Relaxed structures from a DFT study of a free-standing (100) film of 6 cation layers cut from polar orthorhombic (Pca21) ZrO2; polar axis c, 1×2 cell, bare, doped with 1 Sr for Zr and 1 O vacancy per 51 Å² cell

They can include metastable forms, forms that only their symmetry keeps from distorting, and reference structures, such as a clean host or a free molecule. Many lattices were held, and may come from another functional. Learned potentials proposed many of the starting structures, and made any amorphous part.

A film (47 O, 1 Sr and 23 Zr atoms), relaxed in r2SCAN+rVV10:
71
Lattice="5.0622 0 0 0 10.1693 0 0 0 29.3" pbc="T T F"
O 2.472 2.435 7.001
O 2.501 7.56 7.017
O 5.061 5.122 7.105
O 5.043 0.011 7.161
Zr 1.273 3.735 7.921
Zr 1.283 8.818 7.96
Zr 3.739 1.235 8.071
Zr 3.768 6.32 8.054
O 4.871 2.73 8.808
O 4.91 7.794 8.873
O 2.452 5.012 8.956
O 2.431 10.099 9.037
O 2.423 2.48 9.611
O 2.444 7.57 9.627
O 4.884 5.301 9.799
O 4.861 0.245 9.872
Zr 3.738 3.741 10.539
Zr 3.727 8.836 10.577
Zr 1.306 1.216 10.804
Zr 1.276 6.308 10.761
O 0.241 2.856 11.478
O 0.191 7.922 11.547
O 2.621 5.035 11.695
O 2.637 10.111 11.807
O 2.675 2.493 12.208
O 2.626 7.586 12.234
O 0.214 5.397 12.467
O 0.231 0.338 12.563
Zr 1.324 3.757 13.181
Zr 1.302 8.836 13.231
Zr 3.767 6.328 13.424
Zr 3.718 1.219 13.491
O 4.811 2.863 14.151
O 4.795 7.981 14.213
O 2.484 5.027 14.343
O 2.364 10.138 14.508
O 2.351 2.522 14.8
O 2.335 7.604 14.877
O 4.905 5.387 15.083
O 4.801 0.328 15.258
Zr 3.708 3.829 15.77
Zr 3.645 8.86 15.904
Zr 1.335 1.227 16.126
Zr 1.208 6.414 16.158
O 0.11 2.777 16.902
O 4.917 7.73 16.935
O 2.639 5.194 16.973
O 2.8 0.122 17.181
O 2.651 2.654 17.301
O 2.446 7.776 17.616
O 0.138 5.331 17.756
O 0.464 0.42 17.968
Zr 1.412 3.866 18.427
Zr 3.944 1.621 18.555
Zr 3.85 6.558 18.612
Zr 1.738 9.306 18.925
O 2.397 5.328 19.507
O 0.243 7.879 19.531
O 5.059 2.952 19.621
O 3.341 0.092 19.775
O 2.523 2.696 19.839
O 4.779 5.549 20.448
O 2.787 7.762 20.364
O 0.857 10.123 20.729
Zr 3.636 3.952 21.014
Zr 4.434 8.88 21.045
Zr 1.374 6.389 21.159
Sr 1.292 1.998 21.865
O 2.076 4.785 22.086
O 4.063 2.573 22.283
O 0.328 7.692 22.299

A film (47 O, 1 Sr and 23 Zr atoms), relaxed in r2SCAN+rVV10:
71
Lattice="5.0622 0 0 0 10.1693 0 0 0 29.3" pbc="T T F"
O 2.467 2.473 6.994
O 2.479 7.579 7.013
O 5.052 5.17 7.148
O 5.044 0.071 7.167
Zr 1.273 3.763 7.926
Zr 1.274 8.85 7.95
Zr 3.729 1.276 8.079
Zr 3.743 6.361 8.08
O 4.842 2.8 8.802
O 4.861 7.875 8.841
O 2.423 5.042 8.999
O 2.414 10.131 9.037
O 2.399 2.514 9.598
O 2.414 7.6 9.624
O 4.824 0.324 9.888
O 4.832 5.399 9.866
Zr 3.713 3.779 10.538
Zr 3.718 8.869 10.562
Zr 1.298 1.253 10.809
Zr 1.279 6.345 10.806
O 0.251 2.938 11.454
O 0.239 8.027 11.494
O 2.631 5.065 11.761
O 2.647 10.149 11.809
O 2.67 2.527 12.184
O 2.653 7.618 12.228
O 0.258 0.427 12.587
O 0.242 5.504 12.556
Zr 1.316 3.787 13.174
Zr 1.316 8.871 13.215
Zr 3.699 1.254 13.482
Zr 3.718 6.35 13.486
O 4.737 2.992 14.105
O 4.778 8.062 14.158
O 2.386 5.069 14.435
O 2.352 10.156 14.503
O 2.306 2.541 14.777
O 2.374 7.613 14.883
O 4.776 5.546 15.222
O 4.732 0.442 15.253
Zr 3.667 3.833 15.786
Zr 3.725 8.864 15.904
Zr 1.324 1.222 16.098
Zr 1.253 6.434 16.198
O 0.126 2.867 16.821
O 0.284 8.134 16.858
O 2.713 0.043 17.139
O 2.61 5.128 17.089
O 2.633 2.592 17.307
O 2.702 7.693 17.612
O 0.162 5.436 17.834
O 0.422 0.514 17.966
Zr 1.284 3.752 18.416
Zr 3.786 1.47 18.606
Zr 3.682 6.315 18.765
Zr 1.517 9.132 18.753
O 0.103 7.709 19.513
O 4.863 2.918 19.581
O 2.242 5.144 19.632
O 3.131 10.074 19.697
O 2.339 2.553 19.858
O 2.635 7.588 20.39
O 4.622 5.407 20.602
O 0.654 10.008 20.574
Zr 4.275 8.75 20.985
Zr 3.461 3.788 21.078
Zr 1.235 6.263 21.258
Sr 1.136 1.77 21.839
O 1.97 4.675 22.196
O 3.886 2.317 22.254
O 0.2 7.648 22.306

A film (47 O, 1 Sr and 23 Zr atoms), relaxed in r2SCAN+rVV10:
71
Lattice="5.0622 0 0 0 10.1693 0 0 0 29.3" pbc="T T F"
O 2.474 2.505 7.017
O 2.478 7.602 7.045
O 5.05 0.102 7.187
O 5.053 5.198 7.187
Zr 1.28 3.791 7.955
Zr 1.274 8.88 7.974
Zr 3.735 1.305 8.102
Zr 3.742 6.389 8.117
O 4.848 2.828 8.826
O 4.858 7.909 8.861
O 2.42 5.07 9.044
O 2.418 10.159 9.061
O 2.409 2.541 9.618
O 2.415 7.626 9.657
O 4.828 0.35 9.908
O 4.827 5.436 9.909
Zr 3.718 3.803 10.569
Zr 3.724 8.894 10.586
Zr 1.308 1.276 10.827
Zr 1.288 6.367 10.844
O 0.263 2.967 11.469
O 0.247 8.055 11.513
O 2.659 0.002 11.836
O 2.642 5.087 11.813
O 2.674 2.548 12.199
O 2.65 7.635 12.267
O 0.275 0.452 12.598
O 0.25 5.536 12.602
Zr 1.326 3.807 13.203
Zr 1.307 8.888 13.243
Zr 3.711 1.271 13.491
Zr 3.705 6.354 13.528
O 4.74 3.019 14.1
O 4.753 8.088 14.165
O 2.36 0.001 14.53
O 2.358 5.087 14.508
O 2.346 2.552 14.794
O 2.353 7.631 14.926
O 4.742 0.458 15.241
O 4.743 5.578 15.272
Zr 3.697 3.81 15.842
Zr 3.715 8.89 15.906
Zr 1.351 1.247 16.099
Zr 1.268 6.384 16.23
O 0.301 2.989 16.706
O 0.258 8.125 16.865
O 2.615 5.08 17.15
O 2.666 10.165 17.208
O 2.749 2.516 17.401
O 2.648 7.649 17.663
O 0.302 0.534 17.831
O 0.17 5.432 17.889
Zr 1.287 3.688 18.435
Zr 1.322 9.108 18.62
Zr 3.637 6.245 18.795
Zr 3.729 1.282 18.86
O 4.772 2.924 19.542
O 0.03 7.701 19.52
O 2.201 5.077 19.691
O 2.262 2.505 19.947
O 2.707 9.999 19.874
O 0.122 0.064 20.291
O 2.609 7.465 20.455
O 4.582 5.391 20.676
Zr 4.132 8.699 20.965
Zr 3.422 3.758 21.128
Zr 1.197 6.231 21.314
Sr 1.101 1.589 21.82
O 3.877 2.252 22.254
O 1.99 4.706 22.283
O 0.242 7.79 22.277

A film (47 O, 1 Sr and 23 Zr atoms), relaxed in r2SCAN+rVV10:
71
Lattice="5.0622 0 0 0 10.1693 0 0 0 29.3" pbc="T T F"
O 2.422 2.466 7.006
O 2.416 7.546 7.02
O 4.995 0.055 7.155
O 4.99 5.138 7.172
Zr 1.221 3.741 7.948
Zr 1.215 8.83 7.948
Zr 3.684 1.254 8.078
Zr 3.68 6.337 8.094
O 4.8 2.767 8.832
O 4.798 7.853 8.829
O 2.361 5.022 9.034
O 2.368 10.11 9.021
O 2.352 2.494 9.608
O 2.356 7.576 9.631
O 4.784 0.284 9.865
O 4.773 5.378 9.891
Zr 3.66 3.754 10.559
Zr 3.67 8.842 10.559
Zr 1.24 1.226 10.801
Zr 1.234 6.314 10.822
O 0.188 2.903 11.488
O 0.191 7.993 11.48
O 2.583 5.037 11.805
O 2.591 10.125 11.782
O 2.616 2.507 12.188
O 2.602 7.586 12.235
O 0.196 0.383 12.549
O 0.189 5.474 12.585
Zr 1.266 3.756 13.192
Zr 1.258 8.84 13.209
Zr 3.659 1.223 13.466
Zr 3.649 6.312 13.508
O 4.717 8.018 14.134
O 4.718 2.946 14.169
O 2.306 10.133 14.447
O 2.304 5.042 14.506
O 2.28 2.518 14.769
O 2.314 7.575 14.893
O 4.701 0.379 15.186
O 4.704 5.513 15.26
Zr 3.607 3.805 15.823
Zr 3.695 8.814 15.884
Zr 1.263 1.198 16.055
Zr 1.223 6.356 16.231
O 0.268 8.062 16.833
O 5.041 2.785 16.938
O 2.659 0.015 17.017
O 2.569 5.078 17.208
O 2.481 2.574 17.295
O 2.685 7.633 17.598
O 0.325 0.352 17.816
O 0.081 5.369 17.882
Zr 3.845 1.531 18.436
Zr 1.296 3.796 18.568
Zr 1.44 9.024 18.601
Zr 3.588 6.232 18.899
O 2.927 0.047 19.51
O 5.042 7.71 19.504
O 0.167 2.497 19.658
O 2.728 2.7 19.82
O 2.026 5.268 19.819
O 2.523 7.794 20.338
O 0.526 10.002 20.47
O 4.516 5.387 20.633
Zr 1.64 1.45 21.017
Zr 0.883 6.686 20.995
Zr 3.921 9.166 21.164
Sr 3.989 3.411 21.842
O 3.206 0.608 22.077
O 1.211 2.811 22.294
O 4.954 7.821 22.278

A film (47 O, 1 Sr and 23 Zr atoms), relaxed in r2SCAN+rVV10:
71
Lattice="5.0622 0 0 0 10.1693 0 0 0 29.5" pbc="T T F"
O 2.563 2.491 6.986
O 2.547 7.555 6.986
O 0.073 0.086 7.138
O 0.066 5.163 7.163
Zr 1.362 3.761 7.928
Zr 1.353 8.845 7.915
Zr 3.821 1.277 8.064
Zr 3.811 6.361 8.075
O 4.939 2.796 8.811
O 4.913 7.896 8.79
O 2.492 5.043 9.026
O 2.5 10.126 8.992
O 2.494 2.511 9.59
O 2.475 7.598 9.592
O 4.903 0.325 9.861
O 4.897 5.423 9.889
Zr 3.8 3.779 10.539
Zr 3.792 8.862 10.526
Zr 1.366 1.262 10.786
Zr 1.385 6.331 10.807
O 0.334 8.029 11.439
O 0.345 2.963 11.454
O 2.737 5.057 11.798
O 2.713 10.145 11.758
O 2.749 2.528 12.18
O 2.749 7.602 12.184
O 0.329 0.431 12.548
O 0.358 5.536 12.599
Zr 1.418 3.786 13.193
Zr 1.379 8.864 13.158
Zr 3.781 1.253 13.454
Zr 3.798 6.348 13.49
O 4.831 3 14.084
O 4.788 8.116 14.092
O 2.428 10.158 14.43
O 2.464 5.065 14.49
O 2.421 2.514 14.799
O 2.37 7.625 14.785
O 4.799 0.52 15.247
O 4.851 5.542 15.29
Zr 3.69 8.976 15.792
Zr 3.833 3.699 15.851
Zr 1.439 6.312 16.095
Zr 1.354 1.364 16.186
O 0.445 3.085 16.774
O 0.11 7.961 16.793
O 2.923 5.141 17.07
O 2.573 10.155 17.13
O 2.622 7.746 17.322
O 2.984 2.456 17.466
O 0.187 0.363 17.878
O 0.75 5.974 18.162
Zr 3.915 6.496 18.284
Zr 1.264 8.865 18.443
Zr 3.748 1.215 18.886
Sr 1.681 3.932 18.851
O 4.632 8.034 19.476
O 2.293 0.009 19.713
O 0.07 2.527 19.8
O 3.853 5.36 19.999
O 2.087 7.647 20.145
O 2.713 2.445 20.598
O 4.723 0.143 20.674
Zr 0.491 6.59 20.836
Zr 3.396 8.917 21.224
Zr 4.315 3.584 21.264
O 0.971 4.768 21.337
Zr 1.244 1.179 21.386
O 4.51 7.525 22.165
O 2.222 9.965 22.402
O 0.118 2.373 22.514

A film (47 O, 1 Sr and 23 Zr atoms), relaxed in r2SCAN+rVV10:
71
Lattice="5.0622 0 0 0 10.1693 0 0 0 29.2" pbc="T T F"
O 2.624 7.578 6.993
O 0.113 0.11 7.088
O 2.599 2.541 7.081
O 5.01 5.056 7.384
Zr 1.397 8.893 7.89
Zr 3.898 1.297 8.075
Zr 1.334 3.722 8.061
Zr 3.772 6.412 8.192
O 2.619 10.15 8.836
O 0.133 7.694 8.881
O 4.933 2.775 9.119
O 2.336 5.151 9.073
O 2.622 7.743 9.563
O 2.377 2.582 9.689
O 5.018 0.249 9.756
O 4.6 5.548 10.337
Zr 3.444 3.93 10.75
Zr 1.249 6.701 10.652
Zr 3.653 9.153 10.675
Zr 1.013 1.571 10.882
O 2.475 0.298 11.625
O 5.021 7.964 11.631
O 4.996 3.089 11.825
O 2.028 5.152 11.808
O 2.375 7.917 12.071
O 2.481 2.695 12.331
O 5.018 0.328 12.357
Sr 3.801 6.432 13.188
Zr 1.149 9.008 13.292
Zr 3.651 1.364 13.471
Zr 1.306 3.829 13.602
O 2.288 0.159 14.322
O 4.952 2.63 14.43
O 0.082 7.843 14.477
O 2.532 5.061 14.554
O 0.054 5.123 14.89
O 2.529 7.742 14.909
O 4.812 0.17 14.977
O 2.43 2.602 14.97
Zr 1.297 6.467 15.91
Zr 1.156 1.274 16.011
Zr 3.755 3.952 16.011
Zr 3.801 8.876 16.008
O 2.496 0.051 16.951
O 4.97 2.559 17.002
O 5.043 7.615 17.029
O 2.446 5.165 17.058
O 5.037 0.02 17.6
O 2.456 2.596 17.595
O 4.944 5.063 17.583
O 2.522 7.689 17.582
Zr 3.74 1.323 18.568
Zr 1.2 3.853 18.607
Zr 3.737 6.374 18.616
Zr 1.23 8.919 18.618
O 2.514 0.02 19.558
O 5.014 2.559 19.582
O 2.466 5.113 19.608
O 5.017 7.649 19.587
O 5.045 0.009 20.309
O 2.485 2.567 20.301
O 5.002 5.113 20.303
O 2.482 7.652 20.302
Zr 1.216 1.303 21.246
Zr 3.759 8.925 21.24
Zr 3.739 3.839 21.253
Zr 1.217 6.378 21.252
O 2.494 0.031 22.177
O 5.014 2.572 22.192
O 2.476 5.106 22.207
O 5.012 7.647 22.195

A film (47 O, 1 Sr and 23 Zr atoms), relaxed in r2SCAN+rVV10:
71
Lattice="5.0622 0 0 0 10.1693 0 0 0 29.5" pbc="T T F"
O 2.786 7.385 7.008
O 2.725 2.282 7.099
O 0.186 10.05 7.247
O 0.123 4.886 7.362
Zr 1.548 8.669 7.921
Zr 1.48 3.513 8.045
Zr 3.972 1.095 8.204
Zr 3.934 6.197 8.2
O 0.244 7.54 8.911
O 2.622 9.968 9.012
O 0.027 2.584 9.06
O 2.495 4.93 9.068
O 2.731 7.514 9.567
O 2.561 2.378 9.706
O 5.005 0.134 9.997
O 4.745 5.389 10.27
Zr 3.625 3.756 10.74
Zr 1.357 6.51 10.678
Zr 3.703 8.888 10.741
Zr 1.216 1.368 10.947
O 0.238 3.033 11.643
O 0.07 7.799 11.661
O 2.242 4.996 11.836
O 2.664 0.057 11.886
O 2.45 7.707 12.079
O 2.702 2.524 12.332
O 0.287 0.519 12.677
Zr 1.325 8.926 13.34
Sr 3.802 6.358 13.423
Zr 1.423 3.667 13.459
Zr 3.733 1.237 13.675
O 4.682 3.149 14.168
O 4.679 8.467 14.203
O 2.304 0.049 14.63
O 2.171 5.043 14.682
O 2.249 7.693 14.94
O 2.363 2.522 14.971
O 4.677 0.646 15.437
O 4.728 5.576 15.466
Zr 3.711 3.878 16.012
Zr 3.668 8.898 15.967
Zr 1.307 1.284 16.348
Zr 1.317 6.357 16.275
O 0.275 3.055 16.892
O 0.238 8.129 16.884
O 2.663 0.015 17.284
O 2.669 5.107 17.306
O 2.636 2.557 17.687
O 2.637 7.638 17.657
O 0.264 0.472 18.047
O 0.277 5.566 18.065
Zr 1.291 3.852 18.687
Zr 1.286 8.907 18.657
Zr 3.7 1.279 18.947
Zr 3.71 6.372 18.932
O 4.802 2.929 19.589
O 4.787 8.032 19.585
O 2.375 0.015 19.874
O 2.411 5.1 19.89
O 2.388 7.633 20.439
O 2.404 2.547 20.461
O 4.808 0.328 20.686
O 4.842 5.398 20.681
Zr 3.725 3.872 21.403
Zr 3.712 8.953 21.393
Zr 1.259 1.267 21.549
Zr 1.269 6.354 21.555
O 5.046 2.682 22.32
O 5.033 7.762 22.31
O 2.469 5.078 22.492
O 2.449 10.149 22.483

A film (47 O, 1 Sr and 23 Zr atoms), relaxed in r2SCAN+rVV10:
71
Lattice="5.0622 0 0 0 10.1693 0 0 0 29.4" pbc="T T F"
O 5.023 0.308 6.999
O 5.013 5.265 7.123
O 2.442 7.737 7.057
O 2.616 2.806 7.443
Zr 1.186 9.138 7.88
Zr 1.212 4.115 8.131
Zr 3.7 6.551 8.063
Zr 3.867 1.439 8.209
O 4.991 7.874 8.732
O 2.456 0.156 8.91
O 0.223 2.678 9.133
O 2.674 5.079 9.203
O 5.028 0.1 9.56
O 0.167 5.247 9.745
O 2.627 7.605 9.712
O 3.021 2.316 10.432
Zr 3.957 8.885 10.634
Zr 1.286 1.165 10.689
Zr 4.157 3.932 10.85
Zr 1.581 6.27 10.87
O 0.291 7.742 11.439
O 2.556 10.006 11.632
O 0.564 2.772 11.827
O 2.66 4.811 11.995
O 0.155 0.039 12.113
O 2.685 7.485 12.309
O 0.115 5.369 12.371
Zr 1.336 8.861 13.15
Sr 3.642 1.307 13.278
Zr 1.102 4.01 13.598
Zr 3.772 6.343 13.624
O 4.444 3.279 14.121
O 4.833 8.032 14.135
O 2.138 10.079 14.563
O 2.422 5.172 14.66
O 2.093 2.617 14.869
O 2.476 7.594 14.958
O 4.971 5.436 15.162
O 4.677 0.467 15.272
Zr 3.616 3.743 15.94
Zr 3.706 8.969 15.893
Zr 1.256 1.181 16.15
Zr 1.362 6.402 16.26
O 0.178 2.946 16.81
O 0.217 8.063 16.827
O 2.679 5.095 17.217
O 2.623 10.15 17.201
O 2.588 2.516 17.559
O 2.593 7.612 17.685
O 0.203 0.393 17.915
O 0.226 5.489 17.913
Zr 1.236 3.792 18.563
Zr 1.242 8.898 18.617
Zr 3.672 1.238 18.824
Zr 3.687 6.307 18.877
O 4.771 2.873 19.496
O 4.818 7.915 19.548
O 2.349 5.042 19.791
O 2.399 10.129 19.792
O 2.371 2.487 20.349
O 2.412 7.567 20.433
O 4.849 0.23 20.549
O 4.798 5.332 20.592
Zr 3.687 3.803 21.309
Zr 3.724 8.894 21.332
Zr 1.25 1.208 21.456
Zr 1.238 6.29 21.474
O 5.004 2.598 22.218
O 5.031 7.701 22.264
O 2.427 4.993 22.401
O 2.465 10.118 22.398

A film (47 O, 1 Sr and 23 Zr atoms), relaxed in r2SCAN+rVV10:
71
Lattice="5.0622 0 0 0 10.1693 0 0 0 29.2" pbc="T T F"
O 4.876 0.243 6.992
O 4.907 5.281 7.086
O 2.332 7.711 7.094
O 2.496 2.769 7.38
Zr 1.043 9.1 7.887
Zr 1.111 4.1 8.064
Zr 3.608 6.525 8.081
Zr 3.731 1.412 8.189
O 4.892 7.839 8.841
O 2.304 0.133 8.874
O 0.109 2.668 9.072
O 2.574 5.046 9.123
O 4.879 0.077 9.564
O 0.07 5.237 9.695
O 2.495 7.569 9.763
O 2.908 2.272 10.332
Zr 1.199 1.115 10.648
Zr 3.862 8.83 10.681
Zr 4.069 3.885 10.754
Zr 1.439 6.244 10.886
O 5.043 7.518 11.632
O 2.49 10.023 11.627
O 0.42 2.662 11.807
O 2.515 4.724 11.827
O 0.075 10.067 12.072
O 5.031 5.12 12.337
O 2.499 7.487 12.363
Sr 3.712 1.382 13.19
Zr 1.301 8.976 13.291
Zr 3.866 6.452 13.479
Zr 1.147 3.987 13.605
O 0.168 7.657 14.33
O 2.57 5.179 14.433
O 2.371 10.136 14.477
O 4.982 2.754 14.554
O 4.985 0.073 14.91
O 2.399 2.689 14.891
O 0.028 5.212 14.977
O 2.707 7.639 14.986
Zr 1.156 1.346 15.911
Zr 3.76 3.862 16.012
Zr 1.298 6.541 16.021
Zr 3.717 9.107 16.012
O 2.474 0.199 17.03
O 2.548 5.255 17.007
O 5.024 7.768 16.961
O 0.011 2.652 17.059
O 4.995 0.127 17.584
O 2.575 2.752 17.584
O 0 5.222 17.603
O 2.481 7.794 17.609
Zr 3.779 1.439 18.618
Zr 1.256 3.96 18.608
Zr 3.777 6.49 18.58
Zr 1.222 9.063 18.623
O 2.497 0.166 19.589
O 5.047 2.705 19.609
O 2.496 5.257 19.588
O 5.001 7.796 19.568
O 5.032 0.164 20.305
O 2.512 2.703 20.305
O 5.024 5.252 20.31
O 2.47 7.806 20.32
Zr 3.758 9.059 21.247
Zr 1.236 1.437 21.255
Zr 3.773 3.975 21.258
Zr 1.235 6.512 21.255
O 2.502 0.17 22.198
O 5.037 2.707 22.208
O 2.498 5.24 22.199
O 5.02 7.786 22.188
